Relaxed point defects in Sr5Ga6O14 (P21/c)

Each is one defect in a periodic cell, named by the atoms that it adds and removes. Nearby atoms may have rearranged, and its site needn't be the most stable one. Unless it was free, the lattice is the bulk crystal's, which may come from another functional.

Mn in place of one Ga atom (Ga23MnO56Sr20, charge +2, atomic moments summing to 1.9 μB), relaxed in r2SCAN:
100
Lattice="8.1561 -8.1903 -0.0255 -8.1561 -8.1903 0.0255 -7.7474 0 -10.8604" pbc="T T T"
Sr -4.395 -10.254 -10.856
Sr -9.084 -11.536 -10.5
Sr -9.068 -3.324 -10.534
O -8.624 -14.096 -9.851
O -8.636 -5.891 -9.835
O -3.025 -11.854 -9.547
O -11.187 -11.748 -9.494
O -3.069 -8.272 -9.434
O -5.038 -6.043 -9.376
O -4.99 -14.288 -9.308
O -11.35 -8.231 -9.308
O -5.922 -8.868 -9.231
O -6.48 -11.653 -9.115
O -0.43 -9.662 -9.094
O -8.654 -9.626 -9.097
O -14.069 -8.748 -9.11
O -6.388 -3.405 -9.101
Mn -12.839 -7.666 -8.639
Ga -4.651 -7.701 -8.571
Ga -6.983 -10.038 -8.264
Ga -1.869 -8.873 -8.182
Ga -7.007 -1.918 -8.196
Ga -5.67 -12.926 -8.062
Ga -10.014 -8.913 -8.098
Ga -0.543 -5.962 -8.062
Ga -5.625 -4.811 -8.11
Ga -8.699 -5.949 -8.021
Ga -2.837 -11.786 -7.751
Ga -2.877 -3.598 -7.723
O -7.032 -13.794 -7.2
O -1.021 -7.55 -7.188
O -7.043 -5.584 -7.198
O -9.322 -7.502 -7.148
O -1.568 -4.739 -7.101
O -4.549 -15.79 -7.02
O -2.48 -10.129 -6.952
O -9.709 -4.723 -7.045
O -4.399 -12.397 -6.877
O -10.705 -10.111 -6.888
O -4.426 -4.208 -6.853
O -4.49 -7.716 -6.773
O -7.069 -9.984 -6.454
O 1.191 -9.956 -6.436
Sr -6.582 -7.434 -5.738
Sr 1.46 -7.443 -5.736
Sr -3.112 -6.156 -5.463
Sr -3.049 -14.29 -5.429
Sr -4.622 -10.221 -5.39
Sr -7.93 -4.117 -5.383
Sr 0.206 -4.093 -5.437
Sr -4.622 -2.147 -5.277
Sr -1.161 -8.948 -5.097
Sr -9.23 -8.905 -5.034
O -8.827 -6.357 -4.402
O -0.67 -6.404 -4.436
O -3.244 -0.435 -4.151
O -3.251 -8.674 -4.076
O -3.293 -12.216 -3.963
O 2.91 -6.241 -3.985
O -3.327 -4.015 -3.959
O -5.233 -6.269 -3.893
O -6.15 -11.608 -3.777
O 1.982 -11.659 -3.748
O -0.688 -10.787 -3.674
O 1.511 -8.845 -3.692
O -0.695 -2.622 -3.671
O -6.699 -8.827 -3.645
Ga -4.885 -12.779 -3.126
Ga -4.881 -4.621 -3.084
Ga -7.206 -10.422 -2.803
Ga 0.951 -10.407 -2.825
Ga -2.075 -11.581 -2.74
Ga 2.315 -7.479 -2.714
Ga -2.096 -3.392 -2.743
Ga -0.725 -14.489 -2.614
Ga -5.845 -7.511 -2.641
Ga -0.745 -6.324 -2.622
Ga 5.075 -8.661 -2.368
Ga -3.067 -8.693 -2.282
O 0.91 -6.689 -1.801
O -1.803 -15.692 -1.69
O -1.216 -12.903 -1.745
O -7.249 -6.711 -1.726
O -1.311 -4.756 -1.743
O -1.773 -7.541 -1.645
O -2.697 -10.353 -1.481
O 3.527 -8.083 -1.474
O -2.685 -2.117 -1.515
O -4.629 -8.115 -1.391
O -4.733 -4.564 -1.284
O 3.406 -4.548 -1.345
O 0.896 -10.462 -1.01
O 0.876 -2.296 -1.008
Sr 1.258 -12.957 -0.414
Sr 1.29 -4.873 -0.319
Sr -4.841 -10.383 -0.069
Sr 8.059 -8.193 -0.084
Sr -3.237 -6.063 -0.116
Sr 4.82 -6.134 -0.072
Sr 0.062 -8.2 -0.035

Mn in place of one Ga atom (Ga23MnO56Sr20, atomic moments summing to 3.8 μB), relaxed in r2SCAN:
100
Lattice="8.1561 -8.1903 -0.0255 -8.1561 -8.1903 0.0255 -7.7474 0 -10.8604" pbc="T T T"
Sr -7.741 -8.196 -10.857
Sr -4.427 -10.258 -10.843
Sr -12.583 -10.241 -10.798
Sr -9.065 -11.541 -10.513
Sr -9.089 -3.34 -10.517
O -8.672 -14.078 -9.854
O -8.644 -5.904 -9.824
O -11.191 -11.813 -9.521
O -3.03 -11.796 -9.528
O -5.044 -14.223 -9.37
O -11.264 -8.282 -9.386
O -3.106 -8.255 -9.42
O -5.074 -6.042 -9.376
O -5.948 -8.869 -9.219
O -5.968 -0.649 -9.226
O -6.506 -11.651 -9.103
O -8.652 -9.668 -9.083
O -0.498 -9.679 -9.107
O -6.469 -3.444 -9.121
Ga -4.686 -7.695 -8.564
Ga -12.838 -7.692 -8.543
Ga -6.999 -1.862 -8.259
Ga -7.005 -10.058 -8.247
Ga -1.9 -8.892 -8.185
Ga -5.653 -12.984 -8.117
Ga -10.055 -8.895 -8.144
Ga -0.553 -5.971 -8.066
Ga -5.664 -4.796 -8.116
Ga -8.711 -5.979 -8.01
Ga -2.872 -11.792 -7.727
Ga -2.875 -3.609 -7.745
O -7.057 -13.789 -7.209
O -1.06 -7.554 -7.199
O -7.06 -5.58 -7.182
O -9.234 -7.558 -7.14
O -9.754 -4.768 -7.05
O -1.604 -4.775 -7.098
O -4.446 -12.364 -6.88
O -10.64 -10.155 -6.898
O -2.49 -10.133 -6.927
O -4.446 -4.182 -6.884
O -4.522 -15.92 -6.768
O -4.536 -7.709 -6.763
O 1.108 -10 -6.469
O -7.074 -9.97 -6.435
Sr 1.522 -7.453 -5.796
Sr -6.64 -7.431 -5.723
Sr -3.098 -14.392 -5.465
Sr -3.128 -6.158 -5.462
Sr 0.194 -4.11 -5.475
Sr 0.202 -12.272 -5.447
Sr -4.627 -10.178 -5.413
Sr -4.618 -2.028 -5.393
Sr -9.231 -9 -5.052
Sr -1.106 -8.915 -5.099
O -8.812 -6.422 -4.396
O -0.698 -6.379 -4.416
O -3.208 -8.651 -4.087
O -3.198 -0.48 -4.101
O -3.283 -12.227 -3.982
O 2.898 -6.252 -3.965
O -3.313 -4.005 -3.977
O -6.13 -11.624 -3.937
O -5.245 -6.232 -3.913
O 1.997 -11.61 -3.804
O -0.691 -10.786 -3.678
O 1.471 -8.822 -3.695
O -0.657 -2.707 -3.658
O -6.504 -8.88 -3.645
Ga -4.882 -12.774 -3.173
Ga -4.883 -4.573 -3.114
Ga -2.082 -11.58 -2.751
Mn -7.089 -10.487 -2.805
Ga 0.955 -10.407 -2.835
Ga 2.291 -7.479 -2.7
Ga -2.088 -3.405 -2.738
Ga -0.739 -14.51 -2.611
Ga -5.812 -7.48 -2.647
Ga -0.759 -6.322 -2.602
Ga -3.059 -8.687 -2.288
Ga 5.085 -8.678 -2.324
O -1.233 -12.912 -1.762
O 0.894 -6.697 -1.77
O -7.251 -6.727 -1.749
O -1.301 -4.757 -1.72
O -1.822 -15.679 -1.645
O -1.774 -7.543 -1.632
O -2.706 -10.354 -1.493
O 3.51 -8.098 -1.471
O -2.701 -2.146 -1.498
O -4.603 -8.079 -1.4
O 3.35 -4.521 -1.39
O -4.736 -4.562 -1.314
O 0.897 -10.473 -1.02
O 0.785 -2.176 -1.03
Sr 1.306 -13.035 -0.343
Sr 1.272 -4.854 -0.319
Sr 4.797 -6.099 -0.065
Sr 8.113 -8.181 -0.029
Sr -3.322 -6.127 -0.026

Mn in place of one Ga atom (Ga23MnO56Sr20, charge -2, atomic moments summing to 4.1 μB), loosely relaxed in r2SCAN:
100
Lattice="8.1561 -8.1903 -0.0255 -8.1561 -8.1903 0.0255 -7.7474 0 -10.8604" pbc="T T T"
Sr -4.431 -10.285 -10.862
Sr -12.617 -10.257 -10.797
Sr -7.714 -8.16 -10.841
Sr -9.07 -11.523 -10.519
Sr -9.071 -3.359 -10.534
O -8.663 -14.08 -9.849
O -8.646 -5.885 -9.846
O -11.181 -11.813 -9.511
O -3.032 -11.792 -9.528
O -5.036 -14.213 -9.381
O -11.259 -8.261 -9.406
O -3.087 -8.281 -9.428
O -5.057 -6.054 -9.372
O -5.929 -8.879 -9.219
O -5.97 -0.63 -9.22
O -6.517 -11.666 -9.127
O -8.645 -9.653 -9.101
O -0.484 -9.705 -9.093
O -6.396 -3.44 -9.084
Ga -4.658 -7.708 -8.568
Ga -12.831 -7.679 -8.549
Ga -7.001 -10.073 -8.263
Ga -10.046 -8.873 -8.159
Ga -1.877 -8.898 -8.181
Ga -6.977 -1.869 -8.249
Ga -5.652 -12.979 -8.122
Ga -0.538 -5.964 -8.057
Ga -5.621 -4.803 -8.1
Ga -8.713 -5.949 -8.029
Ga -2.883 -11.775 -7.726
Ga -2.844 -3.598 -7.734
O -7.039 -13.794 -7.2
O -1.048 -7.552 -7.192
O -9.199 -7.546 -7.161
O -7.07 -5.523 -7.191
O -9.775 -4.767 -7.054
O -1.563 -4.751 -7.077
O -4.459 -12.344 -6.877
O -10.643 -10.125 -6.911
O -2.486 -10.126 -6.911
O -4.403 -4.198 -6.859
O -4.523 -15.917 -6.773
O -4.512 -7.681 -6.767
O -7.062 -9.995 -6.455
O 1.118 -9.989 -6.455
Sr 1.52 -7.469 -5.801
Sr -6.64 -7.406 -5.794
Sr -3.098 -14.403 -5.46
Sr -3.129 -6.121 -5.458
Sr -7.881 -12.3 -5.376
Sr 0.166 -12.254 -5.446
Sr -4.678 -10.197 -5.35
Sr -4.603 -2.035 -5.384
Sr -1.138 -8.901 -5.086
Sr -9.182 -8.982 -5.049
O -8.83 -6.373 -4.41
O -0.716 -6.391 -4.413
O -3.233 -8.65 -4.078
O -3.185 -0.461 -4.117
O -3.243 -12.279 -3.985
O 2.909 -6.287 -3.976
O -3.372 -3.977 -3.989
O -6.077 -11.659 -3.86
O -5.246 -6.211 -3.938
O 1.959 -11.605 -3.802
O -6.605 -8.786 -3.81
O -0.714 -10.764 -3.666
O 1.45 -8.815 -3.688
O -0.732 -2.688 -3.727
Ga -4.858 -12.806 -3.159
Ga -4.918 -4.567 -3.111
Ga 0.934 -10.396 -2.821
Ga -2.112 -3.388 -2.775
Ga -2.085 -11.601 -2.738
Mn -7.145 -10.392 -2.705
Ga -5.846 -7.507 -2.729
Ga 2.28 -7.475 -2.692
Ga -0.738 -14.511 -2.621
Ga -0.784 -6.323 -2.596
Ga -3.079 -8.703 -2.278
Ga 5.077 -8.674 -2.336
O -7.256 -6.756 -1.762
O 0.882 -6.669 -1.772
O -1.825 -15.678 -1.651
O -1.184 -12.905 -1.749
O -1.407 -4.778 -1.739
O -1.775 -7.572 -1.62
O -2.729 -10.372 -1.487
O 3.498 -8.118 -1.468
O -2.701 -2.138 -1.5
O -4.648 -8.089 -1.439
O 3.443 -4.617 -1.372
O -4.779 -4.533 -1.306
O 0.877 -10.457 -1.005
O 0.813 -2.362 -0.808
Sr 1.264 -13.072 -0.343
Sr 1.331 -4.801 -0.34
Sr -3.335 -6.111 -0.057
Sr -0.021 -0.092 -0.055
Sr 4.831 -6.135 -0.041

Mn in place of one Ga atom (Ga23MnO56Sr20, charge -1, atomic moments summing to 4.6 μB), loosely relaxed in r2SCAN:
100
Lattice="8.1561 -8.1903 -0.0255 -8.1561 -8.1903 0.0255 -7.7474 0 -10.8604" pbc="T T T"
Sr -4.429 -10.286 -10.862
Sr -12.612 -10.248 -10.806
Sr -7.72 -8.156 -10.844
Sr -9.073 -11.52 -10.523
Sr -9.066 -3.362 -10.525
O -8.663 -14.076 -9.846
O -8.654 -5.899 -9.834
O -11.186 -11.804 -9.513
O -3.031 -11.791 -9.527
O -5.036 -14.215 -9.372
O -11.262 -8.264 -9.397
O -3.091 -8.272 -9.427
O -5.055 -6.046 -9.369
O -5.932 -8.871 -9.222
O -5.969 -0.638 -9.214
O -6.51 -11.659 -9.117
O -0.493 -9.696 -9.092
O -8.646 -9.648 -9.098
O -6.439 -3.45 -9.071
Ga -4.662 -7.702 -8.571
Ga -12.835 -7.683 -8.545
Ga -7 -10.063 -8.267
Ga -10.051 -8.878 -8.154
Ga -1.888 -8.894 -8.181
Ga -6.99 -1.865 -8.248
Ga -5.654 -12.981 -8.118
Ga -0.54 -5.968 -8.058
Ga -5.638 -4.805 -8.102
Ga -8.716 -5.951 -8.021
Ga -2.88 -11.776 -7.727
Ga -2.853 -3.603 -7.738
O -7.044 -13.793 -7.202
O -1.057 -7.551 -7.196
O -9.229 -7.538 -7.157
O -7.069 -5.55 -7.19
O -9.761 -4.752 -7.054
O -1.578 -4.761 -7.088
O -4.452 -12.354 -6.882
O -10.64 -10.135 -6.914
O -2.497 -10.124 -6.92
O -4.417 -4.192 -6.87
O -4.52 -15.918 -6.771
O -4.508 -7.679 -6.774
O -7.061 -9.982 -6.462
O 1.113 -9.986 -6.456
Sr 1.526 -7.457 -5.786
Sr -6.628 -7.419 -5.784
Sr -3.092 -14.401 -5.464
Sr -3.123 -6.133 -5.451
Sr -7.907 -12.289 -5.395
Sr 0.188 -12.264 -5.44
Sr -4.671 -10.202 -5.353
Sr -4.6 -2.031 -5.389
Sr -1.125 -8.91 -5.095
Sr -9.18 -8.969 -5.043
O -8.828 -6.371 -4.399
O -0.707 -6.39 -4.41
O -3.225 -8.647 -4.086
O -3.185 -0.471 -4.112
O -3.244 -12.269 -3.988
O 2.93 -6.298 -3.966
O -3.362 -3.992 -3.981
O -6.083 -11.679 -3.893
O -5.252 -6.207 -3.935
O 1.974 -11.596 -3.798
O -6.601 -8.792 -3.793
O -0.706 -10.776 -3.668
O 1.445 -8.813 -3.676
O -0.735 -2.682 -3.729
Ga -4.86 -12.807 -3.17
Ga -4.912 -4.568 -3.107
Ga 0.936 -10.399 -2.822
Ga -2.106 -3.39 -2.773
Ga -2.085 -11.599 -2.743
Mn -7.136 -10.433 -2.714
Ga -5.852 -7.503 -2.724
Ga 2.285 -7.476 -2.687
Ga -0.738 -14.51 -2.613
Ga -0.775 -6.322 -2.596
Ga -3.076 -8.696 -2.288
Ga 5.081 -8.679 -2.334
O -7.256 -6.747 -1.756
O 0.889 -6.669 -1.771
O -1.822 -15.684 -1.652
O -1.203 -12.908 -1.749
O -1.383 -4.774 -1.739
O -1.774 -7.567 -1.628
O -2.725 -10.364 -1.499
O 3.501 -8.123 -1.469
O -2.7 -2.142 -1.501
O -4.641 -8.08 -1.445
O 3.439 -4.606 -1.384
O -4.777 -4.537 -1.304
O 0.875 -10.461 -1.009
O 0.825 -2.344 -0.81
Sr 1.268 -13.068 -0.334
Sr 1.33 -4.795 -0.341
Sr -3.335 -6.112 -0.054
Sr 4.831 -6.126 -0.051
Sr -0.02 -0.09 -0.05

Mn in place of one Ga atom (Ga23MnO56Sr20, charge +1, atomic moments summing to 2.9 μB), loosely relaxed in r2SCAN:
100
Lattice="8.1561 -8.1903 -0.0255 -8.1561 -8.1903 0.0255 -7.7474 0 -10.8604" pbc="T T T"
Sr -4.391 -10.242 -10.851
Sr -9.058 -11.545 -10.495
Sr -9.045 -3.33 -10.521
O -8.622 -14.101 -9.833
O -8.656 -5.907 -9.837
O -11.172 -11.837 -9.51
O -3.005 -11.806 -9.543
O -11.338 -8.388 -9.411
O -3.07 -8.274 -9.418
O -5.056 -6.069 -9.375
O -5.046 -14.196 -9.325
O -13.998 -8.901 -9.197
O -5.924 -8.884 -9.212
O -6.522 -11.655 -9.078
O -0.42 -9.652 -9.101
O -8.649 -9.644 -9.083
O -6.459 -3.476 -9.103
Mn -12.833 -7.665 -8.679
Ga -4.653 -7.716 -8.557
Ga -6.996 -10.048 -8.236
Ga -10.062 -8.922 -8.151
Ga -1.847 -8.874 -8.183
Ga -6.96 -1.911 -8.238
Ga -5.666 -12.95 -8.05
Ga -5.654 -4.841 -8.111
Ga -8.726 -5.961 -8.023
Ga -0.542 -5.945 -8.042
Ga -2.85 -11.759 -7.744
Ga -2.891 -3.614 -7.735
O -7.062 -13.751 -7.157
O -9.358 -7.517 -7.173
O -1.017 -7.544 -7.183
O -7.07 -5.611 -7.192
O -9.729 -4.723 -7.055
O -1.593 -4.746 -7.076
O -4.583 -15.55 -7.027
O -4.424 -12.309 -6.871
O -10.729 -10.124 -6.908
O -2.449 -10.116 -6.934
O -4.448 -4.22 -6.868
O -4.507 -7.724 -6.757
O 1.207 -9.963 -6.463
O -7.084 -9.957 -6.425
Sr 1.513 -7.44 -5.776
Sr -6.604 -7.436 -5.725
Sr -3.078 -14.281 -5.467
Sr -3.112 -6.168 -5.457
Sr -4.617 -10.2 -5.385
Sr -7.939 -4.098 -5.414
Sr 0.195 -4.086 -5.423
Sr -4.626 -2.149 -5.301
Sr -9.26 -8.912 -5.074
Sr -1.118 -8.925 -5.085
O -8.831 -6.36 -4.403
O -0.675 -6.393 -4.423
O -3.22 -8.662 -4.078
O -3.254 -0.448 -4.144
O -3.296 -12.202 -3.967
O 2.907 -6.237 -3.978
O -3.32 -4.015 -3.961
O -5.229 -6.266 -3.903
O 1.988 -11.657 -3.764
O -6.154 -11.605 -3.772
O -0.681 -10.793 -3.673
O 1.506 -8.846 -3.698
O -0.703 -2.598 -3.668
O -6.694 -8.82 -3.64
Ga -4.882 -12.774 -3.126
Ga -4.879 -4.619 -3.089
Ga -7.209 -10.413 -2.801
Ga 0.959 -10.415 -2.824
Ga -2.076 -11.58 -2.739
Ga 2.316 -7.482 -2.717
Ga -2.094 -3.39 -2.737
Ga -0.723 -14.49 -2.612
Ga -5.842 -7.5 -2.645
Ga -0.744 -6.323 -2.609
Ga 5.089 -8.662 -2.362
Ga -3.059 -8.685 -2.28
O 0.91 -6.707 -1.789
O -1.775 -15.712 -1.677
O -1.238 -12.912 -1.742
O -7.238 -6.686 -1.731
O -1.28 -4.74 -1.745
O -1.777 -7.528 -1.629
O -2.679 -10.343 -1.481
O 3.533 -8.083 -1.478
O -2.693 -2.124 -1.51
O -4.628 -8.111 -1.407
O -4.715 -4.567 -1.293
O 3.421 -4.564 -1.349
O 0.913 -10.47 -1.01
O 0.885 -2.295 -1.01
Sr 1.303 -12.981 -0.349
Sr 1.306 -4.86 -0.338
Sr -3.272 -6.092 -0.068
Sr 4.834 -6.126 -0.053
Sr -4.812 -10.345 -0.012
Sr -8.174 -8.187 -0.007
Sr 0.048 -8.2 -0.007

Mn in place of one Ga atom (Ga23MnO56Sr20, charge +3, atomic moments summing to 1.1 μB), loosely relaxed in r2SCAN:
100
Lattice="8.1561 -8.1903 -0.0255 -8.1561 -8.1903 0.0255 -7.7474 0 -10.8604" pbc="T T T"
Sr -4.416 -10.255 -10.851
Sr -9.09 -11.548 -10.5
Sr -9.068 -3.314 -10.543
O -8.626 -14.098 -9.852
O -8.632 -5.885 -9.833
O -11.202 -11.753 -9.493
O -3.032 -11.847 -9.544
O -3.079 -8.28 -9.441
O -5.029 -6.033 -9.362
O -5 -14.29 -9.303
O -11.345 -8.215 -9.301
O -5.939 -8.86 -9.226
O -6.477 -11.651 -9.117
O -0.435 -9.656 -9.092
O -8.663 -9.638 -9.097
O -14.058 -8.761 -9.111
O -6.392 -3.402 -9.097
Mn -12.84 -7.668 -8.631
Ga -4.656 -7.702 -8.595
Ga -6.994 -10.043 -8.263
Ga -1.873 -8.868 -8.19
Ga -7.016 -1.918 -8.192
Ga -5.683 -12.927 -8.058
Ga -10.008 -8.904 -8.094
Ga -0.548 -5.959 -8.064
Ga -5.629 -4.798 -8.101
Ga -8.694 -5.943 -8.017
Ga -2.85 -11.785 -7.744
Ga -2.879 -3.586 -7.72
O -7.041 -13.797 -7.195
O -1.049 -7.54 -7.187
O -7.037 -5.589 -7.191
O -9.306 -7.5 -7.143
O -1.567 -4.726 -7.11
O -4.552 -15.802 -7.008
O -2.522 -10.111 -6.958
O -9.712 -4.716 -7.049
O -4.405 -12.408 -6.873
O -10.715 -10.1 -6.89
O -4.483 -7.705 -6.781
O -4.422 -4.207 -6.849
O -7.065 -9.985 -6.452
O 1.162 -9.952 -6.43
Sr -6.605 -7.446 -5.728
Sr 1.458 -7.438 -5.726
Sr -3.083 -6.115 -5.482
Sr -3.049 -14.295 -5.428
Sr -4.666 -10.272 -5.377
Sr -7.939 -4.118 -5.383
Sr 0.191 -4.09 -5.438
Sr -4.641 -2.143 -5.278
Sr -1.157 -8.946 -5.106
Sr -9.243 -8.915 -5.027
O -8.817 -6.372 -4.403
O -0.686 -6.412 -4.437
O -3.277 -8.7 -4.07
O -3.262 -0.431 -4.143
O -3.309 -12.216 -3.964
O 2.914 -6.258 -3.976
O -3.332 -4.02 -3.966
O -5.199 -6.304 -3.887
O -6.169 -11.632 -3.77
O 1.97 -11.682 -3.746
O -0.704 -10.784 -3.673
O 1.512 -8.86 -3.692
O -0.706 -2.627 -3.666
O -6.693 -8.848 -3.643
Ga -4.895 -12.794 -3.126
Ga -4.881 -4.634 -3.095
Ga -7.218 -10.438 -2.795
Ga 0.943 -10.419 -2.828
Ga -2.081 -11.598 -2.741
Ga 2.31 -7.496 -2.708
Ga -2.104 -3.408 -2.742
Ga -0.728 -14.503 -2.614
Ga -5.854 -7.529 -2.634
Ga -0.749 -6.331 -2.621
Ga 5.068 -8.674 -2.357
Ga -3.078 -8.702 -2.26
O 0.904 -6.698 -1.801
O -1.796 -15.715 -1.689
O -1.233 -12.92 -1.745
O -1.779 -7.554 -1.652
O -7.248 -6.713 -1.731
O -1.321 -4.769 -1.738
O -2.719 -10.369 -1.487
O 3.524 -8.087 -1.464
O -2.713 -2.14 -1.517
O -4.636 -8.124 -1.384
O -4.732 -4.584 -1.292
O 3.402 -4.553 -1.342
O 0.885 -10.48 -1.012
O 0.863 -2.303 -1
Sr 1.252 -12.972 -0.403
Sr 1.281 -4.884 -0.312
Sr 8.078 -8.186 -0.078
Sr -3.234 -6.074 -0.11
Sr 4.833 -6.147 -0.081
Sr -4.871 -10.374 -0.049
Sr 0.048 -8.216 -0.04
